Relaxed surfaces of K2SiGeB6 (R3m)

Miller indices refer to the conventional cell with roughly a = 5.2 Å, c = 17.0 Å. A slab's termination, or an adsorbate's site, needn't be the most stable one. Unless it was free, the lattice is the bulk crystal's, which may come from another functional.

A (0001) slab (18 B, 3 Ge, 6 K and 3 Si atoms), relaxed in r2SCAN with the first 10 atoms held:
30
Lattice="5.1896 0 0 -2.5948 4.4943 0 0 0 30.9232" pbc="T T F"
K 0 2.996 13.42
Ge 0 0 13.92
B 1.714 0.99 14.761
B 3.475 0.99 14.761
B 2.595 2.515 14.761
B 2.595 0.469 16.17
B 1.704 2.013 16.17
B 3.486 2.013 16.17
Si 0 2.996 16.942
K 0 0 17.503
K 0 0 7.389
Ge 2.595 1.498 8.436
B -0.874 2.492 9.104
B 0.874 2.492 9.104
B 0 4.005 9.104
B 0 1.964 10.526
B -0.893 3.512 10.526
B 0.893 3.512 10.526
Si 0 0 11.29
K 2.595 1.498 11.878
K 2.595 1.498 19.039
Ge 0 2.996 19.568
B 0 1.02 20.407
B -1.712 3.984 20.407
B 1.712 3.984 20.407
B 0.885 0.511 21.831
B 4.304 0.511 21.831
B 2.595 3.472 21.831
Si 2.595 1.498 22.411
K 0 2.996 23.521

A (11-20) slab (24 B, 4 Ge, 8 K and 4 Si atoms), relaxed in r2SCAN:
40
Lattice="6.3867 0 0 2.1699 7.9381 0 0 0 25.1264" pbc="T T F"
B 5.075 3.925 7.932
B 3.506 4.104 7.889
K 0.99 2.102 8.022
K 7.547 5.804 8.021
Ge 4.21 0.66 8.685
B 4.101 2.743 8.74
B 4.446 5.26 8.797
Si 4.452 7.274 8.985
B 3.419 4.108 9.644
B 5.112 3.842 9.684
B 5.521 0.072 10.31
B 3.015 7.835 10.319
B 6.502 1.233 11.202
B 1.986 6.693 11.199
K 3.139 1.718 11.303
Si 6.293 3.307 11.271
Ge 2.158 4.577 11.261
K 5.457 6.171 11.425
B 5.507 0.126 12.099
B 3.013 7.78 12.102
B 5.121 3.811 13.025
B 3.399 4.096 13.028
K 1.179 2.202 13.701
K 7.417 5.687 13.824
Ge 4.267 0.608 13.866
B 4.094 2.724 13.927
B 4.394 5.202 13.925
Si 4.185 7.276 13.856
B 5.123 3.866 14.807
B 3.412 4.041 14.817
B 3.003 7.811 15.442
B 5.527 0.139 15.483
Si 6.56 3.305 16.142
B 6.555 1.291 16.329
Ge 2.102 4.629 16.441
B 1.992 6.713 16.387
K 3.269 1.834 17.105
K 5.268 6.071 17.104
B 5.615 0.135 17.237
B 2.966 7.894 17.194

A (0 1 -1 11) slab (48 B, 8 Ge, 16 K and 8 Si atoms), relaxed in r2SCAN with the first 30 atoms held:
80
Lattice="5.1896 0 0 2.5948 17.4176 0 0 0 27.7435" pbc="T T F"
B 5.19 10.875 12.146
K 5.19 6.644 12.177
Ge 2.595 8.223 12.165
B 3.486 15.108 12.187
B 6.893 15.108 12.187
K 5.19 0.47 12.644
B 4.309 9.432 12.64
B 6.07 9.432 12.64
Si 5.19 16.289 12.599
B 2.595 13.648 12.687
K 2.595 2.392 13.633
Ge 5.19 3.971 13.621
B 2.595 6.623 13.602
B 4.299 10.856 13.642
B 6.081 10.856 13.642
B 1.714 5.18 14.095
B 3.475 5.18 14.095
B 5.19 9.396 14.142
Si 2.595 12.037 14.054
K 5.19 13.636 14.099
B 5.19 2.371 15.057
B 1.704 6.604 15.098
B 3.486 6.604 15.098
K 2.595 15.558 15.088
Ge 5.19 17.137 15.076
Si 5.19 7.785 15.509
B 0.881 0.928 15.551
B 4.309 0.928 15.551
B 2.595 5.144 15.597
K 2.595 9.384 15.555
K 5.19 1.787 7.374
Ge 2.595 3.549 7.964
B 5.19 5.955 7.99
B 0.94 4.675 8.317
B 4.25 4.675 8.317
K 5.19 14.97 8.875
K 5.19 9.195 9.072
B 2.595 1.882 9.203
B 0.928 6.227 9.341
B 4.262 6.227 9.341
Ge 2.595 16.749 9.415
B 1.721 0.476 9.712
B 3.469 0.476 9.712
B 5.19 4.771 9.786
Si 2.595 7.39 9.767
K 2.595 10.909 10.577
B 1.699 1.921 10.703
B 3.491 1.921 10.703
B 2.595 15.097 10.679
Ge 5.19 12.509 10.794
Si 5.19 3.098 11.113
B 2.595 0.472 11.232
B 3.48 13.685 11.182
B 6.9 13.685 11.182
K 2.595 4.696 11.252
K 5.19 11.304 16.477
B 5.19 15.551 16.513
B 0.893 2.349 16.559
B 4.296 2.35 16.559
Ge 2.595 12.913 16.553
Si 2.595 3.487 16.846
B 4.303 14.119 17.039
B 6.076 14.119 17.038
B 5.19 0.92 17.066
K 5.19 5.118 17.136
Ge 5.19 8.559 17.96
B 2.595 11.239 17.954
B 4.303 15.568 18.026
B 6.076 15.568 18.026
Si 2.595 16.682 18.261
B 1.675 9.802 18.413
B 3.515 9.802 18.413
B 5.19 14.157 18.549
K 2.595 6.823 18.67
K 2.595 1.053 18.848
B 3.543 11.376 19.409
B 6.837 11.376 19.41
Si 5.19 12.463 19.648
B 2.595 10.099 19.766
K 2.595 14.251 20.328

A (01-18) slab (36 B, 6 Ge, 12 K and 6 Si atoms), relaxed in r2SCAN with the first 24 atoms held:
60
Lattice="5.1896 0 0 0 13.2457 0 0 0 27.2751" pbc="T T F"
Si 0 5.124 11.462
B 0 12.939 11.608
B 2.595 2.509 11.84
Ge 2.595 10.305 11.918
K 0 8.737 12.103
B 0.881 11.559 12.257
B 4.309 11.559 12.257
B 0.891 13.084 13.097
B 4.299 13.084 13.097
K 0 2.652 13.246
Si 2.595 1.057 13.376
B 2.595 8.872 13.521
Ge 0 6.239 13.832
B 0 11.688 13.754
K 2.595 4.67 14.017
B 1.714 7.492 14.171
B 3.475 7.492 14.171
B 1.704 9.018 15.01
B 3.486 9.018 15.01
K 2.595 11.831 15.159
Si 0 10.237 15.29
B 0 4.806 15.435
Ge 2.595 2.172 15.745
B 2.595 7.621 15.668
K 0 3.362 7.874
B 0 7.61 8.011
Ge 2.595 5.225 8.315
B 0.93 6.365 8.486
B 4.26 6.365 8.486
K 0 10.949 8.727
B 0.932 8.024 9.322
B 4.258 8.024 9.322
Si 2.595 9.229 9.623
B 2.595 3.684 9.683
B 0 6.628 9.938
K 2.595 12.795 10.049
Ge 0 1.148 10.063
B 1.704 2.367 10.347
B 3.485 2.367 10.347
B 1.7 3.904 11.177
B 3.489 3.904 11.177
K 2.595 6.721 11.406
K 0 0.572 15.855
B 0.884 3.425 16.097
B 4.306 3.425 16.097
B 0.902 4.966 16.92
B 4.288 4.966 16.92
Si 2.595 6.143 17.122
K 0 7.773 17.203
B 2.595 0.674 17.338
B 0 3.646 17.602
Ge 0 11.261 17.642
B 1.671 12.545 17.962
B 3.518 12.545 17.962
K 2.595 9.606 18.555
B 1.655 0.978 18.771
B 3.535 0.978 18.771
Si 0 2.068 18.838
B 2.595 12.986 19.271
K 2.595 3.961 19.364
